Relaxed point defects in La4CuAl3O12 (R-3c)

Each is one defect in a periodic cell, named by the atoms that it adds and removes. Nearby atoms may have rearranged, and its site needn't be the most stable one. Unless it was free, the lattice is the bulk crystal's, which may come from another functional.

One O vacancy (Al12Cu4La16O47, net moment 6 μB), relaxed in r2SCAN:
79
Lattice="5.4085 -3.1226 8.7655 -5.4085 -3.1226 8.7655 0 0 -26.2965" pbc="T T T"
La -0.006 -0.044 -23.046
O -1.235 -0.968 -20.898
O 0.215 -1.616 -18.651
La -2.683 -1.568 -18.631
La 2.692 -1.563 -18.625
Al -0.004 -3.116 -17.537
O -3.91 -2.513 -16.453
O 1.459 -2.48 -16.472
O -1.253 -2.129 -16.461
La 0.002 -0.018 -16.452
O -2.539 -3.154 -14.299
La -0.004 -3.143 -14.283
O 2.896 -3.137 -14.273
O 1.279 -1.024 -14.266
Cu 0.005 -0.006 -13.147
O -1.233 -4.023 -12.109
O -3.884 -3.675 -12.089
O 1.466 -3.692 -12.06
La -2.66 -1.557 -12.065
O -0.208 -1.554 -11.991
La 2.656 -1.562 -12.037
Cu -5.406 -3.123 -10.958
Al -0.002 -3.094 -10.975
O 0.218 -4.62 -9.927
O -1.48 -2.536 -9.878
O 3.878 -2.544 -9.854
O 1.23 -2.129 -9.848
Al -2.698 -1.571 -8.758
Al 2.701 -1.568 -8.757
La -0.005 -3.186 -7.769
O -2.925 -3.1 -7.651
O 2.51 -3.128 -7.69
O -1.219 -1.04 -7.69
O -1.291 -5.217 -7.616
Al -2.713 -4.664 -6.584
Al 2.687 -4.677 -6.608
Cu 0.005 -0.045 -6.542
O 1.149 -3.988 -5.557
O 3.832 -3.783 -5.483
O -1.43 -3.613 -5.469
Al -0.024 -3.244 -4.301
O 1.447 -2.401 -3.515
O -1.154 -2.059 -3.385
O -3.826 -2.473 -3.281
O -0.232 -4.637 -3.242
O 2.895 -3.161 -1.163
O 1.282 -1.057 -1.167
O -2.489 -3.116 -1.099
O 1.237 -5.263 -1.022
La 0.002 -3.117 -1.039
Cu 0.002 -0.013 -0.002
O -1.217 -4.084 1.055
O 1.487 -3.691 1.096
O -3.875 -3.787 1.184
O -0.237 -1.603 1.163
Al 0.007 -3.12 2.185
O 0.153 -4.677 3.219
La -2.582 -4.694 3.265
La 2.624 -4.676 3.299
O 3.918 -2.603 3.344
O -1.462 -2.527 3.281
O 1.24 -2.204 3.327
Al -2.704 -1.566 4.385
Al 2.713 -1.569 4.383
O -1.264 -5.222 5.506
O -2.865 -3.069 5.528
La 0.005 -3.111 5.493
O 2.51 -3.066 5.537
Al -2.694 -4.661 6.548
Al 2.721 -4.654 6.575
La -0.004 -6.213 7.68
O 1.251 -4.085 7.668
O -1.46 -3.743 7.682
O 3.914 -3.738 7.672
La -2.665 -4.67 9.846
O -0.213 -4.563 9.838
La 2.681 -4.676 9.863
O 1.242 -5.349 12.165
La 0.028 -6.169 14.323
